Relaxed surfaces of AgZn2AlSe4 (I-4)

Miller indices refer to the conventional cell with roughly a = 5.8 Å, c = 11.3 Å. A slab's termination, or an adsorbate's site, needn't be the most stable one. Unless it was free, the lattice is the bulk crystal's, which may come from another functional.

A (110) slab (3 Ag, 3 Al, 12 Se and 6 Zn atoms), relaxed in r2SCAN+rVV10 with the first 8 atoms held:
24
Lattice="7.0109 0 0 -2.3672 6.5992 0 0 0 24.6269" pbc="T T F"
Se 3.533 2.4 11.235
Al 3.505 0 11.336
Zn -1.184 3.3 11.336
Se -1.112 5.763 11.438
Se 2.308 5.9 13.315
Zn 0 0 13.354
Se -0.131 2.434 13.392
Ag 2.322 3.3 13.354
Se -1.025 5.667 6.756
Se 3.506 2.588 7.232
Zn 3.192 0.212 7.812
Al 5.544 3.654 7.883
Ag -2.073 6.3 9.078
Se -0.011 2.455 9.276
Zn 2.3 3.297 9.325
Se 2.292 5.758 9.367
Se -1.075 5.675 15.166
Al 5.825 3.284 15.449
Se 3.567 2.457 15.473
Zn 1.212 6.583 15.572
Ag 6.656 0.145 16.801
Zn 1.986 3.633 16.866
Se -0.094 2.637 17.393
Se 2.086 5.825 17.626

A (211) slab (5 Ag, 5 Al, 20 Se and 10 Zn atoms), relaxed in r2SCAN+rVV10 with the first 16 atoms held:
40
Lattice="7.0109 0 0 0.0454 10.6894 0 0 0 27.698" pbc="T T F"
Zn 5.873 5.35 11.559
Se 3.578 6.144 11.992
Ag 4.689 1.533 12.182
Se 2.237 2.349 12.472
Al 3.551 8.405 12.804
Se 1.301 9.218 13.026
Zn 2.367 4.588 13.427
Se 0.032 5.221 13.727
Zn 1.184 0.771 14.05
Se 5.9 1.566 14.483
Ag 0.045 7.644 14.672
Se 4.604 8.46 14.963
Al 5.873 3.827 15.295
Se 3.622 4.639 15.516
Zn 4.689 0.01 15.918
Se 2.354 0.643 16.217
Se 4.313 0.586 7.243
Ag 6.609 0.193 7.95
Se 2.238 3.554 8.628
Zn 4.339 2.482 8.729
Zn 3.695 10.303 9.275
Se 1.333 10.61 9.69
Se 6.706 6.806 9.815
Ag 1.942 5.674 10.059
Al 1.174 2.284 10.288
Se 5.912 3.082 10.457
Zn 0.095 8.81 10.933
Se 4.82 9.754 11.307
Zn 3.654 6.888 16.582
Se 1.256 7.498 17.056
Al 0.888 9.776 17.118
Se 0.066 3.832 17.345
Ag 2.662 3.077 17.44
Se 5.909 10.522 18.107
Zn 5.684 2.256 18.436
Zn 6.948 5.955 18.672
Se 4.661 6.775 18.799
Al 3.238 5.026 19.557
Se 3.804 2.746 19.765
Se 1.279 5.604 20.581

A (103) slab (8 Ag, 8 Al, 32 Se and 16 Zn atoms), relaxed in r2SCAN+rVV10 with the first 22 atoms held:
64
Lattice="10.6895 0 0 3.0456 10.9977 0 0 0 27.1027" pbc="T T F"
Se 1.515 0.958 11.48
Se 3.037 6.457 11.48
Zn 4.598 4.647 11.964
Zn 6.121 10.146 11.964
Se 6.838 5.461 12.477
Se 8.361 10.959 12.477
Zn 8.42 3.589 12.757
Zn 9.943 9.088 12.757
Se 10.663 4.551 13.118
Se 12.186 10.05 13.118
Ag 1.553 2.53 13.551
Ag 3.075 8.029 13.551
Se 3.975 3.386 13.955
Se 5.498 8.885 13.955
Al 5.375 1.472 14.345
Al 6.897 6.971 14.345
Se 7.636 2.223 14.656
Se 9.158 7.722 14.656
Zn 9.196 0.413 15.139
Zn 10.719 5.912 15.139
Se 0.747 1.227 15.653
Se 2.27 6.726 15.653
Se 2.765 1.169 7.49
Se 4.066 6.415 7.504
Se 7.697 4.991 7.927
Se 9.229 10.548 7.855
Ag 3.724 10.989 8.021
Al 5.44 4.921 8.548
Al 7.009 10.467 8.574
Se 11.454 4.353 9.142
Zn 10.473 9.144 9.243
Zn 9.158 3.704 9.271
Se 12.851 9.626 9.348
Zn 3.771 7.678 9.475
Zn 2.249 2.451 9.573
Se 6.117 8.754 9.93
Se 4.63 3.205 9.994
Ag 6.043 0.903 10.114
Ag 7.525 6.428 10.108
Se 8.429 2.027 10.791
Se 9.918 7.507 10.832
Al 9.956 0.201 11.208
Al 11.493 5.656 11.152
Zn 5.371 10.378 15.944
Zn 3.769 4.83 16.015
Se 4.643 0.199 16.241
Se 6.142 5.669 16.211
Ag 7.561 3.477 17.054
Se 9.999 4.619 17.057
Ag 9.116 8.979 17.057
Se 11.575 10.095 17.081
Al 0.846 2.8 17.555
Al 2.329 8.167 17.615
Se 4.692 8.866 17.767
Zn 4.824 1.967 17.868
Zn 6.593 7.291 17.895
Se 3.074 3.606 17.986
Zn 8.564 1.049 18.571
Zn 10.261 6.531 18.631
Ag 4.074 10.837 19.108
Se 6.692 2.338 19.205
Se 8.361 7.826 19.252
Se 12.342 7.133 19.539
Se 10.58 1.96 19.573

A (105) slab (5 Ag, 5 Al, 20 Se and 10 Zn atoms), relaxed in r2SCAN+rVV10 with the first 17 atoms held:
40
Lattice="5.7058 0 0 -2.8529 15.3737 0 0 0 26.3177" pbc="T T F"
Al 2.853 13.796 10.924
Se -1.382 9.226 11.296
Ag 2.853 4.785 11.456
Se 4.379 0.294 11.636
Zn 0 11.149 11.988
Se 1.382 6.763 12.286
Zn 0 2.138 12.52
Se -1.526 12.938 12.734
Al 2.853 8.502 13.052
Se 4.324 3.932 13.424
Ag 0 14.865 13.584
Se 1.526 10.374 13.764
Zn 0 5.855 14.116
Se 1.382 1.469 14.414
Zn 2.853 12.218 14.648
Se 4.18 7.644 14.862
Al 2.853 3.208 15.18
Se 3.725 2.247 7.971
Ag 5.433 0.496 8.273
Se -1.405 14.322 9.081
Se 4.227 5.747 9.258
Al 5.01 3.561 9.397
Zn 2.739 0.855 9.796
Ag 2.684 10.524 10.053
Se 1.089 12.33 10.081
Se 1.239 2.908 10.583
Zn -0.377 7.113 10.762
Se 1.367 13.953 15.553
Se 1.386 4.961 15.971
Ag 0.333 9.365 15.96
Zn -0.027 0.438 16.204
Zn 2.422 7.09 16.426
Se -1.448 11.334 16.422
Se 4.349 2.5 16.975
Al -0.071 13.065 17.381
Zn 2.836 0.977 17.677
Zn 2.348 10.734 17.887
Se 1.572 8.491 18.053
Se -1.628 14.857 18.144
Se 1.262 12.414 19.13
